Relaxed structures: NaFeO6Cl

In NaFeO6Cl, every Na atom was replaced by Li, K or Rb. Each began in the structure of NaFeO6Cl, and the atoms and the lattice relaxed within its symmetry.

NaFeO6Cl (P312), spin-polarized, relaxed in r2SCAN+rVV10 (our DFT code):
{"group": "P312", "cell": {"a": 4.674, "c": 5.042}, "sites": [["Cl", "1f", "2/3", "1/3", 0.5], ["Fe", "1d", "1/3", "2/3", 0.5], ["Na", "1a", 0, 0, 0], ["O", "6l", 0.3933, 0.0257, 0.6948]]}

NaFeO6Cl (P312), spin-polarized, relaxed in TM (VASP):
{"group": "P312", "cell": {"a": 4.702, "c": 5.08}, "sites": [["Cl", "1f", "2/3", "1/3", 0.5], ["Fe", "1d", "1/3", "2/3", 0.5], ["Na", "1a", 0, 0, 0], ["O", "6l", 0.3923, 0.0247, 0.6964]]}

NaFeO6Cl (P312), spin-polarized, relaxed in PBE0 (our DFT code):
{"group": "P312", "cell": {"a": 4.656, "c": 5.197}, "sites": [["Cl", "1f", "2/3", "1/3", 0.5], ["Fe", "1d", "1/3", "2/3", 0.5], ["Na", "1a", 0, 0, 0], ["O", "6l", 0.3957, 0.0313, 0.6847]]}

NaFeO6Cl (P312), spin-polarized, relaxed in AM05 (SIESTA):
{"group": "P312", "cell": {"a": 4.713, "c": 5.302}, "sites": [["Cl", "1f", "2/3", "1/3", 0.5], ["Fe", "1d", "1/3", "2/3", 0.5], ["Na", "1a", 0, 0, 0], ["O", "6l", 0.3872, 0.0149, 0.6899]]}

LiFeO6Cl (P312), spin-polarized, relaxed in PBEsol (our DFT code):
{"group": "P312", "cell": {"a": 4.648, "c": 4.632}, "sites": [["Cl", "1f", "2/3", "1/3", 0.5], ["Fe", "1d", "1/3", "2/3", 0.5], ["Li", "1a", 0, 0, 0], ["O", "6l", 0.3817, 0.0202, 0.7115]]}

LiFeO6Cl (P312), spin-polarized, relaxed in r2SCAN (our DFT code):
{"group": "P312", "cell": {"a": 4.65, "c": 4.634}, "sites": [["Cl", "1f", "2/3", "1/3", 0.5], ["Fe", "1d", "1/3", "2/3", 0.5], ["Li", "1a", 0, 0, 0], ["O", "6l", 0.3879, 0.0255, 0.7109]]}

LiFeO6Cl (P312), spin-polarized, relaxed in LDA+U (VASP):
{"group": "P312", "cell": {"a": 4.614, "c": 4.495}, "sites": [["Cl", "1f", "2/3", "1/3", 0.5], ["Fe", "1d", "1/3", "2/3", 0.5], ["Li", "1a", 0, 0, 0], ["O", "6l", 0.3881, 0.0269, 0.7162]]}

LiFeO6Cl (P312), spin-polarized, relaxed in r2SCAN+rVV10 (our DFT code):
{"group": "P312", "cell": {"a": 4.638, "c": 4.565}, "sites": [["Cl", "1f", "2/3", "1/3", 0.5], ["Fe", "1d", "1/3", "2/3", 0.5], ["Li", "1a", 0, 0, 0], ["O", "6l", 0.3869, 0.0254, 0.7139]]}

LiFeO6Cl (P312), spin-polarized, relaxed in TM (VASP):
{"group": "P312", "cell": {"a": 4.665, "c": 4.558}, "sites": [["Cl", "1f", "2/3", "1/3", 0.5], ["Fe", "1d", "1/3", "2/3", 0.5], ["Li", "1a", 0, 0, 0], ["O", "6l", 0.3847, 0.0241, 0.7174]]}

LiFeO6Cl (P312), spin-polarized, relaxed in PBE0 (our DFT code):
{"group": "P312", "cell": {"a": 4.624, "c": 4.671}, "sites": [["Cl", "1f", "2/3", "1/3", 0.5], ["Fe", "1d", "1/3", "2/3", 0.5], ["Li", "1a", 0, 0, 0], ["O", "6l", 0.3909, 0.0311, 0.7047]]}

KFeO6Cl (P312), spin-polarized, relaxed in PBEsol (our DFT code):
{"group": "P312", "cell": {"a": 4.702, "c": 5.978}, "sites": [["Cl", "1f", "2/3", "1/3", 0.5], ["Fe", "1d", "1/3", "2/3", 0.5], ["K", "1a", 0, 0, 0], ["O", "6l", 0.3941, 0.0212, 0.6663]]}

KFeO6Cl (P312), spin-polarized, relaxed in r2SCAN (our DFT code):
{"group": "P312", "cell": {"a": 4.701, "c": 5.986}, "sites": [["Cl", "1f", "2/3", "1/3", 0.5], ["Fe", "1d", "1/3", "2/3", 0.5], ["K", "1a", 0, 0, 0], ["O", "6l", 0.3957, 0.0258, 0.6645]]}

KFeO6Cl (P312), spin-polarized, relaxed in LDA+U (VASP):
{"group": "P312", "cell": {"a": 4.668, "c": 5.779}, "sites": [["Cl", "1f", "2/3", "1/3", 0.5], ["Fe", "1d", "1/3", "2/3", 0.5], ["K", "1a", 0, 0, 0], ["O", "6l", 0.3967, 0.0274, 0.6693]]}

KFeO6Cl (P312), spin-polarized, relaxed in r2SCAN+rVV10 (our DFT code):
{"group": "P312", "cell": {"a": 4.688, "c": 5.914}, "sites": [["Cl", "1f", "2/3", "1/3", 0.5], ["Fe", "1d", "1/3", "2/3", 0.5], ["K", "1a", 0, 0, 0], ["O", "6l", 0.395, 0.0257, 0.6665]]}

KFeO6Cl (P312), spin-polarized, relaxed in TM (VASP):
{"group": "P312", "cell": {"a": 4.717, "c": 5.957}, "sites": [["Cl", "1f", "2/3", "1/3", 0.5], ["Fe", "1d", "1/3", "2/3", 0.5], ["K", "1a", 0, 0, 0], ["O", "6l", 0.3941, 0.0248, 0.6678]]}

KFeO6Cl (P312), spin-polarized, relaxed in PBE0 (our DFT code):
{"group": "P312", "cell": {"a": 4.674, "c": 6.011}, "sites": [["Cl", "1f", "2/3", "1/3", 0.5], ["Fe", "1d", "1/3", "2/3", 0.5], ["K", "1a", 0, 0, 0], ["O", "6l", 0.3977, 0.0315, 0.66]]}

RbFeO6Cl (P312), spin-polarized, relaxed in PBEsol (our DFT code):
{"group": "P312", "cell": {"a": 4.708, "c": 6.308}, "sites": [["Cl", "1f", "2/3", "1/3", 0.5], ["Fe", "1d", "1/3", "2/3", 0.5], ["O", "6l", 0.3947, 0.0211, 0.6578], ["Rb", "1a", 0, 0, 0]]}

RbFeO6Cl (P312), spin-polarized, relaxed in r2SCAN (our DFT code):
{"group": "P312", "cell": {"a": 4.706, "c": 6.347}, "sites": [["Cl", "1f", "2/3", "1/3", 0.5], ["Fe", "1d", "1/3", "2/3", 0.5], ["O", "6l", 0.3959, 0.0258, 0.6553], ["Rb", "1a", 0, 0, 0]]}

RbFeO6Cl (P312), spin-polarized, relaxed in LDA+U (VASP):
{"group": "P312", "cell": {"a": 4.674, "c": 6.124}, "sites": [["Cl", "1f", "2/3", "1/3", 0.5], ["Fe", "1d", "1/3", "2/3", 0.5], ["O", "6l", 0.3971, 0.0274, 0.6599], ["Rb", "1a", 0, 0, 0]]}

RbFeO6Cl (P312), spin-polarized, relaxed in r2SCAN+rVV10 (our DFT code):
{"group": "P312", "cell": {"a": 4.692, "c": 6.278}, "sites": [["Cl", "1f", "2/3", "1/3", 0.5], ["Fe", "1d", "1/3", "2/3", 0.5], ["O", "6l", 0.3953, 0.0257, 0.6569], ["Rb", "1a", 0, 0, 0]]}

RbFeO6Cl (P312), spin-polarized, relaxed in TM (VASP):
{"group": "P312", "cell": {"a": 4.721, "c": 6.325}, "sites": [["Cl", "1f", "2/3", "1/3", 0.5], ["Fe", "1d", "1/3", "2/3", 0.5], ["O", "6l", 0.3942, 0.0248, 0.6581], ["Rb", "1a", 0, 0, 0]]}

RbFeO6Cl (P312), spin-polarized, relaxed in PBE0 (our DFT code):
{"group": "P312", "cell": {"a": 4.68, "c": 6.357}, "sites": [["Cl", "1f", "2/3", "1/3", 0.5], ["Fe", "1d", "1/3", "2/3", 0.5], ["O", "6l", 0.3982, 0.0315, 0.6514], ["Rb", "1a", 0, 0, 0]]}

RbFeO6Cl (P312), spin-polarized, relaxed in AM05 (SIESTA):
{"group": "P312", "cell": {"a": 4.741, "c": 6.381}, "sites": [["Cl", "1f", "2/3", "1/3", 0.5], ["Fe", "1d", "1/3", "2/3", 0.5], ["O", "6l", 0.3911, 0.0148, 0.6587], ["Rb", "1a", 0, 0, 0]]}
